Relaxed structures from a DFT study of interstitial H near the interface of Al2O3 on As-terminated In0.5Ga0.5As(001)

They can include metastable forms and reference structures, such as a clean host or a free molecule. Learned potentials proposed many of the starting structures, and made any amorphous part.

A periodic cell (Al58As56Ga24H5In24O81, net moment 1 μB), relaxed in r2SCAN:
248
Lattice="11.849 0 0 0 11.7451 0 -0.5169 -0.4714 31.2563" pbc="T T T"
H 10.262 1.377 0.15
As 4.039 4.848 0.162
As 8.768 1.752 0.291
As 8.154 7.66 0.282
As 1.466 1.168 0.397
As 10.641 4.746 0.433
H 5.261 5.726 0.381
As 0.627 6.439 0.486
As 3.535 9.342 0.611
As 9.677 9.572 0.667
In 5.818 2.811 1.219
In 5.859 8.675 1.56
Ga 2.858 11.405 1.746
In 11.732 2.81 1.83
Ga 2.633 5.785 1.879
Ga 9.005 5.838 1.898
In 11.744 8.515 1.914
Ga 8.747 11.591 1.855
As 4.276 1.362 2.973
As 7.376 4.223 2.974
As 4.242 7.18 3.198
As 7.313 10.127 3.242
As 10.209 1.249 3.328
As 1.443 10.084 3.313
As 1.526 4.166 3.356
As 10.158 7.215 3.53
Ga 8.719 2.783 4.588
In 5.8 5.61 4.601
In 5.729 11.664 4.641
Ga 2.955 2.699 4.667
Ga 2.889 8.621 4.7
In 11.766 5.632 4.834
Ga 8.698 8.694 4.794
In 11.742 11.533 4.837
As 7.377 1.331 6.117
As 7.317 7.148 6.139
As 1.548 1.293 6.178
As 4.246 4.187 6.165
As 10.054 4.194 6.17
As 1.514 7.181 6.193
As 4.195 10.151 6.152
As 10.086 10.108 6.254
In -0.126 2.748 7.603
Ga 2.853 5.676 7.605
Ga 8.715 5.721 7.613
In 5.77 8.652 7.626
Ga 8.723 11.618 7.629
In 5.816 2.748 7.67
In 11.72 8.613 7.675
Ga 2.851 11.57 7.67
As 4.209 1.286 9.144
As 10.11 1.305 9.082
As 1.455 4.246 9.071
As 7.374 4.271 9.118
As 4.177 7.155 9.077
As 10.077 7.161 9.115
As 1.465 10.111 9.122
As 7.369 10.139 9.091
Ga 2.816 2.786 10.544
Ga 8.765 2.796 10.532
In -0.152 -0.158 10.567
In 5.74 5.715 10.591
In 11.667 5.667 10.563
Ga 2.812 8.594 10.556
Ga 8.729 8.682 10.57
In 5.808 11.574 10.629
As 1.417 1.369 12.004
As 7.408 1.387 12.033
As 1.397 7.149 12.014
As 7.335 7.21 12.022
As 4.213 10.027 12.011
As 4.152 4.227 12.069
As 10.107 4.184 12.067
As 10.108 10.145 12.054
Ga 2.818 -0.175 13.31
Ga 8.685 5.696 13.414
Ga 8.795 -0.035 13.493
Ga 2.698 5.654 13.495
In -0.16 8.635 13.515
In -0.14 2.768 13.62
In 5.821 2.822 13.56
In 5.78 8.618 13.617
As 4.156 1.236 14.793
As 1.445 10.241 14.824
As 4.025 7.097 14.949
As 9.991 7.13 14.88
As 7.44 10.261 14.898
As 7.333 4.411 15.06
As 10.145 1.328 15.163
As 1.407 4.237 15.154
Ga 2.864 8.848 16.277
Ga 8.806 8.773 16.324
In 5.644 -0.214 16.365
Ga 2.793 2.505 16.415
Ga 8.709 2.926 16.47
In 11.54 5.776 16.494
In -0.074 -0.246 16.628
In 5.537 5.707 16.594
As 0.772 7.964 17.512
As 6.595 7.973 17.509
H 8.423 0.328 17.746
As 2.13 0.576 17.801
As 7.317 1.366 17.76
As 4.556 3.502 17.777
As 10.66 9.453 17.942
As 4.676 9.601 17.863
As 9.964 4.526 18.243
H 1.103 7.678 18.964
Al 2.98 3.981 19.425
O 9.588 -0.232 19.738
O 1.377 4.688 19.73
Al -0.194 3.765 19.849
O 6.858 5.917 19.821
Al 6.9 7.869 19.905
O -0.027 1.978 19.952
Al 8.612 5.733 19.975
Al 1.552 1.079 20.083
Al 7.443 1.767 20.183
O 6.918 9.641 20.185
O 4.501 0.393 20.303
O 8.75 7.511 20.4
Al 10.378 1.068 20.491
O 9.11 2.353 20.514
O 3.791 5.199 20.538
Al 8.308 10.694 20.519
Al 5.6 10.852 20.609
Al 4.484 2.012 20.727
O 2.714 2.534 20.655
O 6.09 2.833 20.692
O 7.102 0.194 20.946
Al 5.449 5.775 20.864
Al 2.099 5.88 21.014
O 5.428 7.542 21.071
O 1.118 -0.09 21.289
O 2.605 7.556 21.391
O 11.119 3.884 21.576
O 8.715 4.986 21.609
O 0.353 6.425 21.563
Al 9.819 8.277 21.658
O -0.335 8.925 21.837
O 9.1 9.903 21.888
Al 9.301 3.344 22.007
Al 4.119 8.345 21.994
O 4.699 10.066 21.997
O 10.475 0.764 22.271
Al 6.157 3.362 22.448
O 6.208 5.162 22.395
Al 1.05 7.879 22.374
Al 0.618 10.43 22.369
O 4.398 2.693 22.474
O 1.956 4.802 22.474
O 7.767 2.574 22.646
Al 0.153 5.028 22.598
Al 2.692 3.232 22.688
Al 7.889 5.933 22.923
O 9.27 7.193 22.986
O 1.894 9.42 23.035
Al 9.698 10.889 23.232
Al 11.389 1.884 23.308
O 1.218 2.465 23.27
Al 4.755 11.007 23.561
O 10.066 3.023 23.661
O 4.08 7.737 23.7
O 5.853 0.769 23.751
O 11.383 10.758 23.823
O 8.441 0.079 24.029
Al 7.417 1.529 24.04
O 3.497 0.549 24.098
O 1.215 7.293 24.062
O 7.066 7.121 24.186
O 6.095 3.164 24.298
O 11.395 5.205 24.276
O 6.095 10.036 24.35
Al 4.607 1.974 24.429
O 8.271 4.886 24.392
Al 2.555 8.569 24.544
O 9.018 9.49 24.526
O 3.205 3.34 24.588
Al 8.772 7.766 24.608
Al 5.38 7.2 24.759
O 3.719 9.995 24.831
Al 9.926 4.322 24.874
O -0.045 1.445 24.985
Al 7.667 10.492 24.956
Al 6.663 4.601 25.141
Al 1.501 2.45 25.159
O 5.123 5.495 25.27
Al 0.806 6.054 25.292
Al -0.151 -0.235 25.385
Al 2.983 -0.26 25.652
Al 3.587 4.653 25.786
O 7.816 1.661 25.864
O 2.479 5.953 25.902
O 9.509 7.014 25.957
Al 5.273 9.869 25.967
O 1.316 10.81 25.997
O 2.422 1.359 26.236
O 0.942 3.78 26.16
O 4.912 2.028 26.269
O 5.296 8.109 26.285
O 2.188 8.479 26.301
O 9.822 3.476 26.417
O 10.304 0.078 26.46
Al 9.478 1.687 26.578
O 7.048 10.274 26.587
O 6.802 4.073 26.789
O 0.27 6.727 26.849
O 4.382 11.154 26.842
Al 6.509 2.316 26.889
Al 10.577 7.561 27.206
O 11.122 9.269 27.246
Al 1.106 9.573 27.341
O 3.416 3.906 27.432
Al 2.111 7.012 27.442
Al 3.444 2.094 27.49
Al 1.07 3.725 27.912
Al 5.187 7.643 28.019
Al 10.569 10.834 27.955
O 3.793 6.583 28.212
O 9.313 1.964 28.33
Al 9.651 3.731 28.273
Al 7.617 10.046 28.256
Al 6.712 4.858 28.37
O 6.555 6.594 28.414
O 8.316 8.495 28.414
O 0.366 11.158 28.477
O 6.817 2.083 28.602
O 1.764 2.169 28.551
O 11.314 4.14 28.639
O 1.625 5.363 28.648
O 8.993 11.122 28.645
Al 4.704 11.264 28.607
O 1.738 8.468 28.652
O 4.683 9.194 28.736
O 4.355 1.371 28.846
O 8.431 4.931 28.769
O 10.314 6.789 28.806
Al 3.558 4.97 28.972
O 6.49 11.231 29.005
Al 8.404 6.877 29.084
O 2.922 11.046 29.128
Al 7.988 0.815 29.216
O 5.316 4.166 29.175
Al 1.542 0.5 29.278
Al -0.12 5.76 29.331
Al 3.047 9.289 29.554
Al 5.457 2.437 29.767
H 9.502 9.411 30.49

A periodic cell (Al58As56Ga24H5In24O81, charge +1), relaxed in HSE06:
248
Lattice="11.849 0 0 0 11.7451 0 -0.5169 -0.4714 31.2563" pbc="T T T"
As 0.934 0.722 0.211
As 7.692 1.782 0.169
As 4.16 4.701 0.188
As 8.123 7.729 0.273
As 10.67 4.815 0.389
H 5.266 5.722 0.401
As 0.677 6.466 0.471
H 8.502 2.997 0.565
As 3.469 9.324 0.621
As 9.632 9.637 0.679
In 0.01 2.748 1.551
In 5.787 8.689 1.552
Ga 2.644 11.439 1.595
In 5.601 2.976 1.801
Ga 2.632 5.69 1.896
Ga 9.027 5.925 1.859
In 11.74 8.549 1.901
Ga 8.686 11.537 2.028
As 4.075 1.254 3.057
As 10.128 1.409 3.149
As 7.401 4.385 3.11
As 4.191 7.167 3.179
As 1.422 4.103 3.31
As 1.402 10.111 3.308
As 7.202 10.084 3.299
As 10.149 7.259 3.524
Ga 8.681 2.811 4.63
Ga 2.831 2.699 4.715
In 5.714 5.694 4.701
Ga 2.813 8.614 4.692
In 11.61 11.583 4.709
In 5.645 11.652 4.702
In 11.724 5.623 4.801
Ga 8.658 8.688 4.83
As 7.319 1.342 6.113
As 1.413 1.273 6.165
As 4.176 4.18 6.176
As 10.032 4.211 6.183
As 1.455 7.165 6.183
As 7.275 7.177 6.196
As 4.122 10.121 6.172
As 10.046 10.153 6.224
Ga 8.674 -0.115 7.636
In 11.67 2.756 7.638
Ga 2.797 5.681 7.624
Ga 8.675 5.72 7.644
In 11.674 8.634 7.648
In 5.761 2.756 7.682
In 5.717 8.675 7.677
Ga 2.76 11.56 7.664
As 4.147 1.281 9.123
As 10.062 1.309 9.095
As 1.406 4.251 9.087
As 7.322 4.268 9.128
As 4.133 7.153 9.091
As 10.047 7.183 9.106
As 1.402 10.105 9.129
As 7.328 10.16 9.106
In 5.755 -0.154 10.633
In 11.651 -0.154 10.581
Ga 2.778 2.787 10.554
Ga 8.72 2.797 10.55
In 5.699 5.719 10.608
In 11.627 5.687 10.571
Ga 2.768 8.597 10.571
Ga 8.693 8.69 10.582
As 1.379 1.368 12.008
As 7.36 1.387 12.041
As 1.359 7.153 12.027
As 7.297 7.214 12.026
As 4.182 10.03 12.012
As 4.125 4.223 12.077
As 10.078 4.192 12.065
As 10.076 10.145 12.065
Ga 2.792 -0.17 13.319
Ga 8.655 5.698 13.418
Ga 8.759 -0.034 13.503
Ga 2.673 5.657 13.506
In -0.188 8.642 13.531
In -0.167 2.776 13.621
In 5.793 2.827 13.578
In 5.749 8.625 13.623
As 4.134 1.239 14.804
As 1.425 10.24 14.832
As 9.968 7.131 14.882
As 7.401 10.261 14.907
As 4.008 7.103 14.957
As 7.311 4.411 15.067
As 10.129 1.329 15.158
As 1.379 4.24 15.155
Ga 8.781 8.774 16.321
Ga 2.844 8.852 16.293
In 5.617 -0.207 16.38
Ga 2.773 2.517 16.422
Ga 8.701 2.926 16.474
In 11.523 5.785 16.49
In -0.084 -0.238 16.625
In 5.516 5.707 16.595
As 0.737 7.975 17.502
As 6.571 7.97 17.51
H 8.425 0.318 17.73
As 2.134 0.564 17.792
As 7.317 1.356 17.76
As 4.569 3.49 17.768
As 10.64 9.465 17.922
As 4.674 9.596 17.871
As 9.988 4.507 18.24
H 1.058 7.679 18.952
Al 3.01 3.965 19.441
O 9.601 -0.228 19.733
O 1.411 4.674 19.748
O 6.881 5.912 19.826
Al -0.161 3.754 19.857
Al 6.917 7.858 19.903
O -0.001 1.968 19.957
Al 8.636 5.726 19.961
Al 1.571 1.059 20.081
Al 7.47 1.751 20.182
O 6.941 9.63 20.18
O 4.522 0.373 20.307
O 8.774 7.499 20.394
Al 10.402 1.061 20.489
O 9.137 2.346 20.511
Al 8.329 10.685 20.506
O 3.826 5.179 20.555
Al 5.624 10.836 20.604
Al 4.513 1.986 20.739
O 2.747 2.515 20.674
O 6.112 2.811 20.699
O 7.124 0.178 20.942
Al 5.479 5.763 20.873
Al 2.136 5.855 21.037
O 5.457 7.527 21.087
O 1.126 -0.11 21.282
O 2.635 7.534 21.402
O 11.157 3.87 21.585
O 8.756 4.971 21.587
O 0.397 6.396 21.595
Al 9.835 8.265 21.653
O -0.314 8.895 21.845
O 9.13 9.893 21.871
Al 9.343 3.335 22.001
Al 4.143 8.337 21.997
O 4.734 10.054 22.002
O 10.496 0.753 22.27
O 6.254 5.141 22.401
Al 1.081 7.86 22.383
Al 0.639 10.407 22.359
O 4.433 2.668 22.488
Al 6.191 3.339 22.45
O 1.998 4.77 22.489
O 7.804 2.563 22.637
Al 0.202 4.993 22.619
Al 2.719 3.196 22.687
Al 7.938 5.904 22.898
O 9.262 7.186 22.979
O 1.922 9.408 23.023
Al 9.735 10.875 23.206
Al 11.423 1.861 23.307
O 1.25 2.433 23.283
Al 4.798 10.997 23.561
O 10.11 3.008 23.658
O 4.102 7.744 23.705
O 5.901 0.763 23.753
O 11.405 10.746 23.812
O 8.474 0.034 24.016
Al 7.482 1.495 24.005
O 3.545 0.534 24.097
O 1.241 7.303 24.083
O 6.131 3.175 24.309
O -0.393 5.181 24.306
O 7.083 7.026 24.257
Al 4.642 1.964 24.412
O 8.337 4.867 24.358
O 6.127 10.017 24.357
Al 2.58 8.583 24.539
O 9.038 9.441 24.52
O 3.225 3.309 24.589
Al 8.8 7.721 24.621
Al 5.379 7.198 24.775
O 3.762 9.989 24.833
Al 9.97 4.302 24.87
Al 7.706 10.455 24.944
O -0.025 1.426 24.991
Al 6.682 4.689 25.056
Al 1.54 2.413 25.173
O 5.095 5.494 25.243
Al 0.831 6.085 25.314
Al -0.121 -0.259 25.378
Al 3.022 -0.275 25.643
O 7.913 1.691 25.796
Al 3.594 4.621 25.778
O 2.489 5.922 25.938
O 1.359 10.766 25.926
O 9.578 6.996 25.96
Al 5.308 9.863 25.969
O 4.945 2.001 26.244
O 1.006 3.71 26.213
O 2.461 1.322 26.255
O 5.317 8.108 26.305
O 2.228 8.46 26.296
O 9.876 3.475 26.426
O 10.341 0.068 26.473
Al 9.546 1.691 26.568
O 7.1 10.263 26.584
Al 6.563 2.391 26.708
O 6.832 4.151 26.711
O 0.316 6.707 26.912
O 4.412 11.132 26.857
Al 10.611 7.561 27.227
O 11.157 9.261 27.255
Al 1.146 9.576 27.323
O 3.512 3.87 27.432
Al 2.169 7.017 27.445
Al 3.502 2.052 27.5
Al 1.123 3.667 27.951
Al 5.217 7.646 28.037
Al 10.638 10.836 27.967
O 3.841 6.559 28.245
Al 7.687 10.043 28.241
O 9.376 1.961 28.345
Al 9.701 3.74 28.264
Al 6.77 4.89 28.305
O 6.901 2.087 28.39
O 6.606 6.619 28.415
O 8.402 8.504 28.416
O 0.475 11.134 28.369
O 1.856 2.137 28.595
O 11.364 4.122 28.648
O 1.798 8.472 28.638
Al 4.754 11.242 28.612
O 8.471 4.936 28.742
O 1.704 5.287 28.701
O 9.054 11.141 28.683
O 10.351 6.778 28.821
O 4.728 9.19 28.773
O 4.456 1.365 28.876
Al 3.612 4.917 28.94
O 6.555 11.227 28.985
Al 8.012 0.844 29.106
Al 8.452 6.884 29.085
O 5.43 4.156 29.183
O 2.996 11.06 29.186
Al 1.563 0.47 29.33
Al -0.065 5.75 29.297
Al 5.647 2.423 29.624
Al 3.078 9.296 29.57
H 9.427 9.549 30.518

A periodic cell (Al58As56Ga24H5In24O81, charge +1), relaxed in HSE06:
248
Lattice="11.849 0 0 0 11.7451 0 -0.5169 -0.4714 31.2563" pbc="T T T"
As 0.94 0.665 0.199
As 7.965 2.08 0.203
As 4.183 4.734 0.182
As 8.105 7.801 0.243
As 0.733 6.597 0.316
H 5.283 5.767 0.371
As 3.452 9.329 0.642
As 9.618 9.721 0.633
As 10.819 4.925 0.778
In 0.088 2.622 1.64
In 5.76 8.754 1.612
Ga 2.677 11.46 1.623
Ga 8.526 0.028 1.726
In 5.728 2.961 1.656
Ga 2.631 5.771 1.82
In 11.739 8.624 1.833
Ga 8.908 6.073 1.928
As 4.123 1.329 2.999
As 10.088 1.394 3.113
As 7.384 4.431 3.103
As 4.18 7.195 3.183
As 7.264 10.208 3.201
As 1.444 4.181 3.271
As 1.393 10.145 3.304
As 10.178 7.356 3.513
In 5.66 -0.055 4.646
Ga 8.708 2.86 4.59
Ga 2.86 2.757 4.671
In 5.717 5.734 4.699
Ga 2.81 8.656 4.683
In 11.594 11.629 4.684
In 11.721 5.671 4.788
Ga 8.664 8.795 4.784
As 1.426 1.323 6.113
As 7.326 1.388 6.073
As 4.137 10.171 6.139
As 4.181 4.221 6.167
As 10.037 4.253 6.163
As 1.455 7.205 6.172
As 7.291 7.252 6.15
As 10.051 10.209 6.222
Ga 8.671 -0.058 7.617
In 11.686 2.794 7.608
Ga 2.798 5.719 7.612
Ga 8.675 5.777 7.61
In 11.672 8.675 7.636
Ga 2.768 11.611 7.624
In 5.771 2.788 7.658
In 5.725 8.722 7.65
As 4.152 1.32 9.102
As 10.069 1.356 9.074
As 1.409 4.287 9.073
As 7.327 4.314 9.099
As 4.14 7.197 9.068
As 10.047 7.222 9.09
As 1.41 10.153 9.1
As 7.331 10.204 9.089
Ga 2.782 2.821 10.538
Ga 8.722 2.841 10.529
Ga 2.77 8.638 10.546
In 5.753 -0.118 10.615
In 11.653 -0.118 10.559
In 11.625 5.721 10.555
In 5.701 5.754 10.587
Ga 8.692 8.728 10.565
As 1.38 1.399 11.993
As 7.362 1.423 12.022
As 1.361 7.189 12.006
As 7.299 7.246 12.01
As 4.183 10.065 11.997
As 10.08 10.178 12.05
As 10.078 4.227 12.053
As 4.128 4.257 12.062
Ga 2.79 -0.141 13.306
Ga 8.652 5.729 13.409
Ga 8.757 -0.006 13.487
Ga 2.671 5.69 13.488
In -0.189 8.668 13.518
In -0.17 2.805 13.605
In 5.792 2.854 13.564
In 5.747 8.654 13.605
As 4.134 1.265 14.794
As 1.427 10.264 14.822
As 4.007 7.133 14.943
As 9.969 7.154 14.878
As 7.401 10.284 14.895
As 10.128 1.353 15.144
As 1.377 4.268 15.141
As 7.31 4.435 15.059
Ga 8.78 8.796 16.314
Ga 2.843 8.873 16.288
In 5.614 -0.187 16.369
Ga 2.77 2.546 16.411
Ga 8.699 2.945 16.465
In 11.519 5.8 16.489
In -0.087 -0.216 16.61
In 5.508 5.729 16.582
As 0.737 7.994 17.496
As 6.57 7.983 17.509
H 8.421 0.334 17.718
As 2.127 0.59 17.781
As 7.314 1.372 17.75
As 4.558 3.517 17.763
As 10.641 9.487 17.915
As 4.679 9.615 17.868
As 9.991 4.506 18.244
H 1.062 7.704 18.947
Al 2.999 3.955 19.449
O 9.579 -0.238 19.733
O 1.399 4.662 19.771
O 6.865 5.898 19.831
Al -0.172 3.744 19.878
Al 6.9 7.838 19.905
O -0.012 1.955 19.971
Al 8.622 5.708 19.961
Al 1.565 1.048 20.08
Al 7.457 1.736 20.176
O 6.923 9.605 20.196
O 4.49 0.348 20.323
O 8.763 7.479 20.385
Al 10.389 1.045 20.487
O 9.126 2.33 20.516
Al 8.309 10.667 20.503
O 3.81 5.159 20.574
Al 5.598 10.809 20.598
O 2.739 2.502 20.678
O 6.092 2.786 20.706
Al 4.495 1.96 20.758
O 7.1 0.161 20.925
Al 5.462 5.743 20.879
Al 2.118 5.828 21.064
O 5.433 7.506 21.096
O 1.129 -0.133 21.275
O 2.607 7.506 21.428
O 11.151 3.854 21.61
O 8.736 4.945 21.586
O 0.378 6.362 21.644
Al 9.825 8.242 21.642
O -0.321 8.871 21.838
O 9.124 9.871 21.859
Al 9.335 3.315 22.005
Al 4.117 8.31 22.011
O 4.711 10.026 22.006
O 10.494 0.727 22.268
Al 0.642 10.38 22.347
O 6.236 5.117 22.407
Al 1.052 7.832 22.415
O 4.419 2.638 22.504
Al 6.179 3.314 22.455
O 1.998 4.754 22.522
O 7.795 2.543 22.641
Al 2.712 3.177 22.711
Al 0.203 4.959 22.671
Al 7.919 5.875 22.899
O 9.248 7.155 22.963
O 1.914 9.379 23.033
Al 9.741 10.856 23.185
Al 11.421 1.833 23.311
O 1.241 2.418 23.296
Al 4.785 10.964 23.564
O 5.894 0.728 23.745
O 10.105 2.982 23.663
O 4.072 7.708 23.722
O 11.405 10.708 23.801
O 8.469 0.001 23.993
Al 7.476 1.462 23.996
O 3.539 0.493 24.117
O 1.164 7.32 24.145
O 6.116 3.145 24.311
O 7.073 7.005 24.256
O 6.116 9.98 24.349
Al 4.638 1.927 24.42
O 8.316 4.843 24.365
O -0.401 5.157 24.365
O 9.041 9.412 24.502
O 3.213 3.268 24.611
Al 8.802 7.693 24.601
Al 2.554 8.564 24.561
Al 5.367 7.166 24.774
Al 9.949 4.274 24.87
O 3.756 9.944 24.855
Al 7.703 10.42 24.911
O -0.014 1.368 24.982
Al 6.657 4.652 25.067
Al 1.54 2.356 25.201
O 5.066 5.466 25.253
Al -0.113 -0.314 25.37
Al 0.734 6.141 25.41
Al 3.03 -0.319 25.669
O 7.92 1.654 25.779
Al 3.551 4.598 25.79
O 9.63 6.984 25.921
O 1.363 10.704 25.931
O 2.405 5.873 25.972
Al 5.321 9.823 25.971
O 4.962 1.935 26.241
O 2.471 1.268 26.289
O 0.994 3.605 26.277
O 5.327 8.068 26.312
O 2.198 8.389 26.319
O 9.864 3.437 26.413
O 10.359 0.033 26.475
Al 9.546 1.644 26.562
O 7.125 10.215 26.557
Al 6.575 2.338 26.712
O 6.831 4.108 26.718
O 4.429 11.075 26.875
O 0.24 6.653 27.125
Al 10.371 7.674 27.33
O 11.162 9.264 27.295
O 3.556 3.823 27.424
Al 1.151 9.528 27.352
Al 3.543 2.008 27.508
Al 2.211 6.969 27.491
Al 1.128 3.592 28.002
Al 5.234 7.598 28.041
Al 10.686 10.859 27.992
Al 9.711 3.689 28.223
O 3.879 6.495 28.237
O 8.548 8.422 28.224
Al 7.761 9.991 28.19
O 9.417 1.912 28.337
Al 6.783 4.827 28.322
O 6.935 2.005 28.375
O 6.641 6.579 28.423
O 0.528 11.112 28.383
O 1.905 2.1 28.644
Al 4.801 11.196 28.626
O 11.355 4.12 28.656
O 1.754 5.227 28.677
O 1.833 8.429 28.666
O 9.091 11.092 28.699
O 8.479 4.855 28.774
O 4.75 9.126 28.794
O 4.501 1.312 28.876
Al 3.649 4.847 28.945
O 10.266 6.745 28.861
Al -0.024 5.839 28.976
O 6.606 11.128 28.969
Al 8.429 6.847 29.109
Al 8.022 0.783 29.165
O 5.46 4.077 29.194
O 3.043 11.021 29.209
Al 1.622 0.433 29.354
Al 3.113 9.263 29.597
Al 5.718 2.333 29.655
H 9.497 9.459 30.453
H 9.731 4.321 30.651

A periodic cell (Al58As56Ga24H5In24O81, net moment 1 μB), relaxed in HSE06:
248
Lattice="11.849 0 0 0 11.7451 0 -0.5169 -0.4714 31.2563" pbc="T T T"
As 4.051 4.758 0.125
As 0.973 0.683 0.242
As 8.177 7.67 0.292
As 8.06 1.417 0.356
As 10.68 4.736 0.404
H 5.243 5.671 0.36
As 0.666 6.402 0.482
As 3.538 9.325 0.61
As 9.735 9.533 0.689
H 8.913 2.577 0.815
In 5.829 2.81 1.375
In 5.86 8.678 1.543
In 0.035 2.687 1.602
Ga 2.736 11.444 1.606
Ga 2.645 5.697 1.901
Ga 9.049 5.839 1.879
In 11.811 8.491 1.914
Ga 8.842 11.465 1.995
As 4.228 1.294 2.937
As 7.41 4.258 3.008
As 10.248 1.308 3.244
As 4.251 7.147 3.164
As 1.474 4.081 3.309
As 1.479 10.072 3.299
As 7.309 10.051 3.286
As 10.193 7.204 3.518
Ga 2.947 2.672 4.639
Ga 8.736 2.757 4.586
In 5.787 5.614 4.616
In 5.715 11.637 4.617
Ga 2.886 8.589 4.683
In -0.079 5.587 4.803
Ga 8.706 8.641 4.816
In 11.73 11.524 4.765
As 1.537 1.258 6.149
As 7.369 1.303 6.092
As 4.242 4.156 6.148
As 4.202 10.116 6.139
As 10.069 4.168 6.167
As 1.511 7.139 6.172
As 7.321 7.112 6.16
As 10.103 10.101 6.226
In -0.113 2.717 7.592
Ga 2.854 5.65 7.598
Ga 8.723 5.683 7.623
In -0.122 8.594 7.644
In 5.776 8.635 7.627
Ga 2.845 11.54 7.65
Ga 8.726 11.596 7.61
In 5.816 2.724 7.651
As 4.209 1.264 9.124
As 10.115 1.284 9.07
As 1.453 4.222 9.065
As 7.366 4.239 9.116
As 4.181 7.135 9.069
As 10.09 7.149 9.1
As 1.459 10.086 9.111
As 7.373 10.123 9.084
Ga 2.819 2.765 10.539
Ga 8.767 2.77 10.529
In 5.74 5.695 10.585
In 11.672 5.653 10.553
Ga 2.814 8.576 10.551
Ga 8.735 8.664 10.563
In -0.151 11.566 10.557
In 5.808 11.559 10.615
As 1.411 1.351 11.998
As 7.401 1.366 12.03
As 1.395 7.133 12.012
As 7.33 7.195 12.014
As 4.219 10.015 12.003
As 4.157 4.21 12.066
As 10.112 4.171 12.057
As 10.112 10.13 12.051
Ga 2.823 -0.184 13.307
Ga 8.684 5.681 13.406
Ga 8.794 -0.051 13.493
Ga 2.701 5.64 13.496
In -0.157 8.622 13.511
In -0.14 2.757 13.612
In 5.822 2.807 13.559
In 5.78 8.606 13.608
As 4.155 1.232 14.8
As 1.445 10.229 14.82
As 4.031 7.093 14.948
As 9.992 7.12 14.873
As 7.428 10.249 14.898
As 7.327 4.401 15.058
As 10.148 1.322 15.159
As 1.396 4.229 15.153
Ga 2.863 8.843 16.277
Ga 8.803 8.762 16.314
In 5.64 -0.218 16.365
Ga 2.786 2.505 16.422
Ga 8.711 2.923 16.473
In 11.535 5.775 16.492
In -0.066 -0.248 16.614
In 5.534 5.701 16.591
As 0.755 7.969 17.496
As 6.585 7.969 17.509
H 8.427 0.325 17.747
As 2.134 0.561 17.801
As 7.317 1.359 17.76
As 4.56 3.499 17.78
As 10.657 9.459 17.917
As 4.683 9.594 17.858
As 9.969 4.529 18.25
H 1.08 7.68 18.948
Al 2.988 3.98 19.442
O 9.587 -0.215 19.742
O 1.387 4.688 19.747
O 6.863 5.928 19.837
Al -0.187 3.772 19.864
Al 6.899 7.875 19.909
O -0.029 1.985 19.954
Al 8.617 5.745 19.988
Al 1.543 1.075 20.083
Al 7.444 1.767 20.184
O 6.922 9.648 20.185
O 4.508 0.39 20.312
O 8.752 7.521 20.408
Al 10.376 1.082 20.498
O 9.104 2.365 20.523
Al 8.311 10.704 20.514
O 3.801 5.2 20.551
Al 5.608 10.856 20.619
Al 4.487 2.005 20.742
O 2.722 2.528 20.661
O 6.091 2.825 20.705
O 7.105 0.196 20.949
Al 5.454 5.782 20.878
Al 2.11 5.876 21.033
O 5.43 7.548 21.083
O 1.088 -0.088 21.287
O 2.611 7.557 21.396
O 11.127 3.884 21.591
O 8.725 4.993 21.618
O 0.37 6.417 21.582
Al 9.805 8.29 21.673
O -0.344 8.918 21.844
O 9.102 9.922 21.889
Al 9.304 3.349 22.02
Al 4.119 8.355 22
O 4.709 10.074 22.008
O 10.463 0.785 22.278
O 6.217 5.159 22.404
Al 1.054 7.885 22.371
Al 0.598 10.432 22.37
O 4.402 2.695 22.483
Al 6.161 3.359 22.456
O 1.97 4.799 22.489
Al 0.169 5.02 22.616
O 7.772 2.582 22.666
Al 2.699 3.229 22.703
Al 7.895 5.93 22.932
O 9.244 7.209 22.995
O 1.889 9.432 23.02
Al 9.685 10.91 23.234
Al 11.393 1.894 23.31
O 1.22 2.474 23.279
Al 4.76 11.021 23.571
O 10.075 3.035 23.672
O 4.075 7.755 23.705
O 5.859 0.783 23.774
O 11.363 10.768 23.821
O 8.442 0.097 24.055
O 3.508 0.562 24.104
Al 7.417 1.548 24.066
O 1.213 7.32 24.063
O 7.054 7.096 24.218
O 6.098 3.176 24.311
O 11.406 5.212 24.296
O 8.284 4.891 24.401
O 6.094 10.051 24.363
Al 4.61 1.983 24.45
Al 2.547 8.6 24.539
O 8.997 9.496 24.518
O 3.205 3.338 24.594
Al 8.757 7.773 24.619
Al 5.361 7.207 24.769
O 3.724 10.01 24.83
Al 9.935 4.321 24.89
O -0.04 1.443 24.978
Al 7.663 10.505 24.963
Al 6.654 4.637 25.125
Al 1.501 2.442 25.169
O 5.096 5.502 25.269
Al 0.796 6.105 25.295
Al -0.16 -0.229 25.388
Al 2.983 -0.251 25.647
Al 3.561 4.655 25.788
O 7.809 1.679 25.895
O 2.459 5.958 25.911
O 1.321 10.799 25.933
O 9.51 7.047 25.969
Al 5.271 9.882 25.973
O 2.424 1.356 26.246
O 0.949 3.753 26.182
O 4.909 2.049 26.287
O 5.288 8.125 26.288
O 2.184 8.494 26.291
O 9.818 3.48 26.44
O 10.304 0.11 26.482
Al 9.465 1.703 26.615
O 7.057 10.276 26.593
O 6.803 4.119 26.777
O 4.381 11.167 26.844
Al 6.5 2.367 26.895
O 0.267 6.755 26.861
Al 10.572 7.591 27.22
O 11.114 9.295 27.249
Al 1.104 9.609 27.328
O 3.405 3.909 27.435
Al 2.109 7.046 27.437
Al 3.427 2.092 27.512
Al 1.085 3.717 27.924
Al 5.181 7.672 28.022
Al 10.592 10.861 27.973
O 3.789 6.609 28.211
Al 9.653 3.762 28.296
Al 6.722 4.921 28.345
Al 7.643 10.071 28.253
O 9.292 1.992 28.376
O 6.569 6.653 28.412
O 8.361 8.534 28.437
O 0.427 11.167 28.37
O 6.816 2.15 28.618
O 1.783 2.168 28.581
O 11.324 4.149 28.635
O 1.751 8.503 28.636
Al 4.707 11.283 28.605
O 1.631 5.37 28.654
O 4.695 9.223 28.74
O 9.009 11.166 28.676
O 8.431 4.97 28.763
O 10.326 6.805 28.815
O 4.381 1.399 28.863
Al 3.546 4.991 28.943
O 6.506 11.263 28.98
O 5.319 4.241 29.143
Al 8.422 6.913 29.1
Al 7.964 0.85 29.202
O 2.951 11.076 29.163
Al 1.522 0.494 29.337
Al -0.112 5.767 29.321
Al 3.052 9.313 29.558
Al 5.432 2.532 29.749
H 9.501 9.461 30.526
